Relaxed structures: P4/nmm PrOI(001) on Pm-3m BaSnO3(100)

5 cells of PrOI(001) on 5 of BaSnO3(100), with [1-20] along [012]; the film is strained by +0.4% and +0.4% in the plane and +0.7% along its normal. The learned potential PET-MAD placed the film on the substrate, for up to three pairs of terminations. DFT then relaxed up to 6 Å on each side of the interface, with the rest of the substrate held and the rest of the film rigid, and the same atoms of each slab alone.

The interface (25 Ba, 20 I, 95 O, 20 Pr and 25 Sn atoms), relaxed in r2SCAN+rVV10:
185
Lattice="4.1233 8.2465 0 -8.2465 4.1233 0 0 0 51.2" pbc="T T F"
Sn -2.063 2.06 6.845
O -0.001 2.059 6.826
O -6.182 4.122 6.826
O -2.059 4.122 6.826
Sn -6.187 6.184 6.845
O -4.124 6.182 6.826
Sn -2.063 6.184 6.845
O -0.001 6.182 6.826
Sn 2.06 6.184 6.845
O -6.182 8.245 6.826
O -2.059 8.245 6.826
O 2.064 8.245 6.826
O -4.124 10.306 6.826
Sn -2.063 10.307 6.845
O -0.001 10.306 6.826
Ba -4.125 4.12 8.817
Ba -0.002 4.12 8.817
Ba -4.125 8.243 8.817
Ba -0.002 8.243 8.817
Ba 4.122 8.243 8.817
O -2.062 2.061 8.871
O -6.185 6.184 8.871
O -2.062 6.184 8.871
O 2.062 6.184 8.871
O -2.062 10.307 8.871
O -4.123 2.061 10.927
Sn -2.061 2.06 10.933
O 0.001 2.061 10.927
O -6.183 4.122 10.928
O -2.059 4.122 10.928
Sn -6.184 6.183 10.933
O -4.123 6.184 10.927
Sn -2.061 6.183 10.933
O 0.001 6.184 10.927
Sn 2.062 6.183 10.933
O -6.183 8.245 10.928
O -2.059 8.245 10.928
O 2.064 8.245 10.928
O -4.122 10.308 10.927
Sn -2.061 10.306 10.933
Ba 0 0 12.987
O -2.062 2.062 12.987
Ba -4.123 4.123 12.987
Ba 0 4.123 12.987
O -6.185 6.185 12.987
O -2.062 6.185 12.987
O 2.062 6.185 12.987
Ba -4.123 8.246 12.987
Ba 0 8.246 12.987
O -2.062 10.308 12.987
O -4.123 2.062 15.049
Sn -2.062 2.062 15.049
O 0 2.062 15.049
O -6.185 4.123 15.049
O -2.062 4.123 15.049
O 2.062 4.123 15.049
Sn -6.185 6.185 15.049
O -4.123 6.185 15.049
Sn -2.062 6.185 15.049
O 0 6.185 15.049
Sn 2.062 6.185 15.049
O -2.062 8.247 15.049
O 2.062 8.246 15.049
O -4.123 10.308 15.049
Sn -2.062 10.308 15.049
Ba 0 0 17.11
O -2.062 2.062 17.11
Ba -4.123 4.123 17.11
Ba 0 4.123 17.11
O -6.185 6.185 17.11
O -2.062 6.185 17.11
O 2.062 6.185 17.11
Ba -4.123 8.246 17.11
Ba 0 8.246 17.11
O -2.062 10.308 17.11
O -4.123 2.062 19.172
Sn -2.062 2.062 19.172
O 0 2.062 19.172
O -6.185 4.123 19.172
O -2.062 4.123 19.172
O 2.062 4.123 19.172
Sn -6.185 6.185 19.172
O -4.123 6.185 19.172
Sn -2.062 6.185 19.172
O 0 6.185 19.172
Sn 2.062 6.185 19.172
O -2.062 8.247 19.172
O 2.062 8.246 19.172
O -4.123 10.308 19.172
Sn -2.062 10.308 19.172
Ba -0.002 0 21.212
O -2.061 2.061 21.236
Ba -4.123 4.123 21.21
Ba 0 4.122 21.211
O -6.19 6.182 21.232
O -2.058 6.181 21.23
O 2.059 6.189 21.233
Ba -4.124 8.247 21.206
Ba 0.001 8.248 21.21
O -2.059 10.312 21.232
O -4.122 2.067 23.288
Sn -2.061 2.063 23.317
O 0 2.056 23.294
O -6.187 4.123 23.285
O -2.054 4.124 23.288
O 2.056 4.121 23.273
Sn -6.185 6.182 23.308
O -4.122 6.18 23.265
Sn -2.059 6.186 23.304
O 0 6.187 23.284
Sn 2.058 6.185 23.31
O -2.058 8.249 23.266
O 2.058 8.248 23.293
O -4.127 10.313 23.273
Sn -2.063 10.311 23.307
Ba -4.117 4.13 25.213
Ba 0.004 4.12 25.222
Ba -4.123 8.243 25.172
Ba 4.117 8.242 25.225
Ba -0.007 8.254 25.215
O -6.171 6.184 25.346
O -2.066 6.197 25.34
O 2.061 6.177 25.349
O -2.07 10.304 25.345
O -2.061 2.066 25.36
I 0.766 1.958 28.699
I -5.019 2.769 28.712
I -1.714 5.257 28.698
I 1.601 7.722 28.709
I -4.185 8.563 28.776
Pr -2.121 2.371 30.588
Pr 1.168 4.84 30.601
Pr -4.595 5.661 30.6
Pr -1.292 8.14 30.603
Pr -3.772 11.447 30.606
O -0.887 0.721 31.775
O -0.474 3.604 31.777
O -3.359 4.017 31.776
O -6.245 4.431 31.775
O 2.824 6.08 31.775
O -0.06 6.492 31.775
O -2.946 6.903 31.775
O -5.834 7.315 31.773
O 0.353 9.379 31.774
O -2.534 9.791 31.775
Pr 0.764 1.957 32.945
Pr -5.009 2.781 32.945
Pr -1.71 5.255 32.945
Pr 1.589 7.729 32.945
Pr -4.184 8.554 32.945
I -2.124 2.364 34.815
I 1.175 4.838 34.815
I -4.598 5.663 34.815
I -1.299 8.137 34.815
I -3.773 11.435 34.815
I 0.761 1.953 38.044
I -5.011 2.777 38.044
I -1.712 5.251 38.044
I 1.586 7.725 38.044
I -4.186 8.55 38.044
Pr -2.124 2.367 39.916
Pr 1.175 4.84 39.916
Pr -4.598 5.665 39.916
Pr -1.299 8.139 39.916
Pr -3.773 11.438 39.916
O -0.886 0.714 41.126
O -0.477 3.6 41.122
O -3.36 4.012 41.126
O -6.249 4.425 41.122
O 2.822 6.074 41.122
O -0.061 6.486 41.126
O -2.951 6.899 41.122
O -5.834 7.311 41.126
O 0.348 9.373 41.122
O -2.535 9.785 41.126
Pr 0.76 1.95 42.323
Pr -5.013 2.775 42.323
Pr -1.714 5.248 42.323
Pr 1.585 7.722 42.323
Pr -4.188 8.547 42.323
I -2.127 2.36 44.253
I 1.171 4.834 44.253
I -4.601 5.659 44.253
I -1.303 8.132 44.253
I -3.777 11.431 44.253

The strained slab of P4/nmm PrOI(001) alone (20 I, 20 O and 20 Pr atoms), relaxed in r2SCAN+rVV10:
60
Lattice="4.1233 8.2465 0 -8.2465 4.1233 0 0 0 28.8" pbc="T T F"
I 0.762 1.96 6.687
I -5.01 2.785 6.687
I -1.712 5.259 6.687
I 1.587 7.733 6.687
I -4.186 8.557 6.687
Pr -2.124 2.373 8.569
Pr 1.175 4.847 8.569
Pr -4.598 5.672 8.569
Pr -1.299 8.146 8.569
Pr -3.773 11.445 8.569
O -0.887 0.724 9.742
O -0.474 3.61 9.742
O -3.361 4.022 9.742
O -6.247 4.435 9.742
O 2.824 6.084 9.742
O -0.062 6.497 9.742
O -2.948 6.909 9.742
O -5.835 7.321 9.742
O 0.35 9.383 9.742
O -2.536 9.795 9.742
Pr 0.763 1.961 10.915
Pr -5.01 2.786 10.915
Pr -1.711 5.26 10.915
Pr 1.587 7.734 10.915
Pr -4.185 8.558 10.915
I -2.125 2.369 12.785
I 1.173 4.843 12.785
I -4.599 5.667 12.785
I -1.3 8.141 12.785
I -3.775 11.44 12.785
I 0.76 1.957 16.014
I -5.013 2.782 16.014
I -1.714 5.256 16.014
I 1.585 7.73 16.014
I -4.188 8.554 16.014
Pr -2.125 2.371 17.885
Pr 1.174 4.845 17.885
Pr -4.599 5.67 17.885
Pr -1.3 8.144 17.885
Pr -3.774 11.442 17.885
O -0.887 0.718 19.096
O -0.478 3.605 19.092
O -3.361 4.017 19.096
O -6.251 4.429 19.092
O 2.82 6.079 19.092
O -0.063 6.491 19.096
O -2.952 6.904 19.092
O -5.835 7.316 19.096
O 0.346 9.377 19.092
O -2.537 9.79 19.096
Pr 0.759 1.954 20.293
Pr -5.014 2.779 20.293
Pr -1.715 5.253 20.293
Pr 1.583 7.727 20.293
Pr -4.189 8.552 20.293
I -2.129 2.365 22.223
I 1.17 4.838 22.223
I -4.603 5.663 22.223
I -1.304 8.137 22.223
I -3.778 11.436 22.223

The interface (25 Ba, 20 I, 95 O, 20 Pr and 25 Sn atoms), relaxed in r2SCAN+rVV10:
185
Lattice="4.1233 8.2465 0 -8.2465 4.1233 0 0 0 50.4" pbc="T T F"
O -2.065 2.06 6.523
O -6.188 6.183 6.523
O -2.065 6.183 6.523
O 2.059 6.183 6.523
O -2.065 10.307 6.523
Ba -8.245 4.122 6.647
Ba -4.122 4.122 6.647
Ba 0.001 4.122 6.647
Ba -4.122 8.245 6.647
Ba 0.001 8.245 6.647
Sn -2.063 2.059 8.562
O 0 2.06 8.584
O -6.184 4.122 8.584
O -2.061 4.122 8.584
Sn -6.186 6.183 8.562
O -4.123 6.183 8.584
Sn -2.063 6.183 8.562
O 0 6.183 8.584
Sn 2.061 6.183 8.562
O -6.184 8.245 8.584
O -2.061 8.245 8.584
O 2.062 8.245 8.584
O -4.123 10.307 8.584
Sn -2.063 10.306 8.562
O 0 10.307 8.584
O -2.063 2.062 10.633
O -6.186 6.185 10.633
O -2.063 6.185 10.633
O 2.061 6.185 10.633
O -2.063 10.309 10.633
Ba -4.126 4.12 10.662
Ba -0.003 4.12 10.662
Ba -4.126 8.244 10.662
Ba -0.002 8.244 10.662
Ba 4.121 8.244 10.662
O -4.123 2.062 12.696
Sn -2.062 2.062 12.696
O 0 2.062 12.696
O -6.185 4.123 12.696
O -2.062 4.123 12.696
O 2.062 4.123 12.696
Sn -6.185 6.185 12.696
O -4.123 6.185 12.696
Sn -2.062 6.185 12.696
O 0 6.185 12.696
Sn 2.062 6.185 12.696
O -2.062 8.247 12.696
O 2.062 8.246 12.696
O -4.123 10.308 12.696
Sn -2.062 10.308 12.696
Ba 0 0 14.758
O -2.062 2.062 14.758
Ba -4.123 4.123 14.758
Ba 0 4.123 14.758
O -6.185 6.185 14.758
O -2.062 6.185 14.758
O 2.062 6.185 14.758
Ba -4.123 8.246 14.758
Ba 0 8.246 14.758
O -2.062 10.308 14.758
O -4.123 2.062 16.819
Sn -2.062 2.062 16.819
O 0 2.062 16.819
O -6.185 4.123 16.819
O -2.062 4.123 16.819
O 2.062 4.123 16.819
Sn -6.185 6.185 16.819
O -4.123 6.185 16.819
Sn -2.062 6.185 16.819
O 0 6.185 16.819
Sn 2.062 6.185 16.819
O -2.062 8.247 16.819
O 2.062 8.246 16.819
O -4.123 10.308 16.819
Sn -2.062 10.308 16.819
Ba 0 0 18.881
O -2.062 2.062 18.881
Ba -4.123 4.123 18.881
Ba 0 4.123 18.881
O -6.185 6.185 18.881
O -2.062 6.185 18.881
O 2.062 6.185 18.881
Ba -4.123 8.246 18.881
Ba 0 8.246 18.881
O -2.062 10.308 18.881
O -4.12 2.061 20.937
Sn -2.061 2.062 20.935
O -0.002 2.063 20.936
O -6.185 4.125 20.942
O -2.059 4.125 20.944
O 2.061 4.126 20.938
Sn -6.187 6.187 20.933
O -4.122 6.186 20.948
Sn -2.06 6.185 20.939
O 0 6.184 20.945
Sn 2.06 6.184 20.94
O -2.062 8.243 20.937
O 2.06 8.245 20.948
O -4.126 10.309 20.944
Sn -2.061 10.307 20.929
O -2.052 2.067 22.997
Ba -4.118 4.128 23.032
O -6.197 6.213 22.987
O -2.045 6.183 23.013
O 2.043 6.177 23.014
Ba -4.125 8.246 23.041
Ba 0.002 8.24 23.045
Ba 4.117 8.245 23.033
O -2.057 10.287 22.973
Ba -0.001 4.13 23.051
O -6.186 4.122 24.944
O 0.001 2.048 25.042
O -4.126 2.077 24.999
Sn -2.062 2.062 25.014
Sn -6.187 6.183 25.001
O -4.131 6.178 25.019
Sn -2.063 6.188 25.04
Sn 2.064 6.184 25.043
O -2.059 8.256 25.033
O 2.062 8.25 25.05
O -4.113 10.314 25.001
Sn -2.06 10.31 24.98
O -2.067 4.122 25.065
O 0 6.187 25.101
O -6.181 8.241 25.069
I -0.333 3.571 28.298
I -6.115 4.403 28.306
I 2.92 6.043 28.285
I -2.791 6.845 28.285
I 0.482 9.332 28.301
Pr -0.759 0.689 30.169
Pr -3.222 3.974 30.168
Pr 0.07 6.448 30.172
Pr -5.716 7.271 30.173
Pr -2.394 9.754 30.176
O -4.878 2.741 31.347
O 1.31 4.802 31.349
O -4.464 5.628 31.342
O 1.721 7.687 31.347
O -1.17 8.102 31.344
O -4.053 8.514 31.325
O -3.643 11.398 31.335
O 0.893 1.915 31.353
O -1.992 2.329 31.352
O -1.581 5.216 31.35
Pr -0.343 3.566 32.518
Pr -6.115 4.391 32.518
Pr 2.956 6.04 32.518
Pr -2.817 6.865 32.518
Pr 0.482 9.338 32.518
I -0.756 0.675 34.388
I -3.23 3.973 34.388
I 0.068 6.447 34.388
I -5.704 7.272 34.388
I -2.406 9.746 34.388
I -0.345 3.562 37.617
I -6.117 4.387 37.617
I 2.954 6.036 37.617
I -2.819 6.861 37.617
I 0.48 9.335 37.617
Pr -0.756 0.677 39.488
Pr -3.23 3.976 39.488
Pr 0.069 6.45 39.488
Pr -5.704 7.274 39.488
Pr -2.405 9.748 39.488
O 0.891 1.911 40.695
O -1.993 2.323 40.698
O -4.882 2.736 40.695
O 1.306 4.797 40.698
O -1.583 5.21 40.695
O -4.467 5.622 40.698
O 1.715 7.684 40.695
O -1.168 8.096 40.698
O -4.057 8.508 40.695
O -3.642 11.394 40.698
Pr -0.346 3.559 41.895
Pr -6.119 4.384 41.895
Pr 2.952 6.033 41.895
Pr -2.821 6.858 41.895
Pr 0.478 9.332 41.895
I -0.76 0.671 43.825
I -3.234 3.969 43.825
I 0.065 6.443 43.825
I -5.708 7.268 43.825
I -2.409 9.742 43.825
